Relaxed structures: C2/c GdNbO4(010) on P42/mnm TiO2(100)

2 cells of GdNbO4(010) on 4 of TiO2(100), with [101] along [01-1]; the film is strained by +2.7% and −2.3% in the plane and +0.1% along its normal. The learned potential PET-MAD placed the film on the substrate, for up to three pairs of terminations. DFT then relaxed up to 6 Å on each side of the interface, with the rest of the substrate held and the rest of the film rigid, and the same atoms of each slab alone.

The strained slab of C2/c GdNbO4(010) alone (16 Gd, 16 Nb and 64 O atoms), relaxed in r2SCAN+rVV10:
96
Lattice="2.9574 4.5875 0 -8.8722 4.5875 0 0 0 34.56" pbc="T T F"
O -0.229 0.41 6.716
O -4.665 2.704 6.716
O -1.018 4.443 6.716
O -5.454 6.737 6.716
Gd -0.624 2.426 7.678
Gd -5.06 4.72 7.678
Nb -1.363 5.867 7.798
Nb -5.799 8.161 7.798
O -2.61 1.834 8.585
O 1.363 3.019 8.584
O -7.046 4.127 8.584
O -3.073 5.313 8.584
O -0.417 0.755 9.413
O -4.853 3.049 9.413
O -0.83 4.098 9.413
O -5.266 6.392 9.413
Nb 0.855 4.72 10.139
Nb -3.581 7.014 10.139
Gd -2.841 3.573 10.447
Gd -7.278 5.867 10.447
O -2.737 1.427 11.303
O 1.49 3.425 11.303
O -7.173 3.721 11.303
O -2.946 5.719 11.303
O -0.002 1.128 12.215
O -4.438 3.421 12.215
O -1.245 3.724 12.215
O -5.682 6.018 12.215
Gd -1.363 5.867 13.088
Gd -5.799 8.161 13.088
Nb -0.624 2.426 13.385
Nb -5.06 4.72 13.385
O -2.295 1.823 14.16
O 1.045 3.032 14.159
O -6.731 4.117 14.16
O -3.391 5.326 14.159
O -0.078 0.674 14.889
O -4.514 2.968 14.889
O -1.172 4.18 14.891
O -5.609 6.474 14.891
Nb -2.842 3.571 15.663
Nb -7.278 5.865 15.663
Gd 0.855 4.72 15.961
Gd -3.581 7.013 15.961
O -2.221 2.275 16.834
O 0.974 2.576 16.833
O -6.657 4.568 16.834
O -3.462 4.87 16.833
O -0.506 0.284 17.727
O -4.942 2.578 17.727
O -0.742 4.568 17.726
O -5.178 6.862 17.726
Gd -0.623 2.427 18.599
Gd -5.059 4.72 18.599
Nb -1.363 5.867 18.896
Nb -5.799 8.16 18.896
O -2.652 1.885 19.67
O 1.402 2.97 19.671
O -7.088 4.179 19.67
O -3.034 5.263 19.671
O -0.433 0.739 20.402
O -4.869 3.033 20.402
O -0.817 4.115 20.4
O -5.253 6.409 20.4
Nb 0.855 4.718 21.174
Nb -3.581 7.012 21.174
Gd -2.842 3.573 21.473
Gd -7.278 5.867 21.473
O -2.723 1.43 22.344
O 1.476 3.421 22.345
O -7.159 3.723 22.344
O -2.96 5.715 22.345
O 0.027 1.121 23.237
O -4.409 3.415 23.237
O -1.275 3.73 23.235
O -5.711 6.024 23.235
Gd -1.362 5.866 24.079
Gd -5.798 8.16 24.079
Nb -0.624 2.426 24.381
Nb -5.06 4.72 24.381
O -2.31 1.792 25.105
O 1.06 3.062 25.104
O -6.746 4.086 25.105
O -3.376 5.355 25.104
O -0.11 0.723 25.946
O -4.546 3.017 25.946
O -1.137 4.132 25.945
O -5.573 6.426 25.945
Nb -2.841 3.576 26.735
Nb -7.277 5.869 26.735
Gd 0.855 4.722 26.795
Gd -3.581 7.016 26.795
O -2.491 2.127 27.791
O 1.251 2.735 27.79
O -6.928 4.42 27.791
O -3.185 5.028 27.79
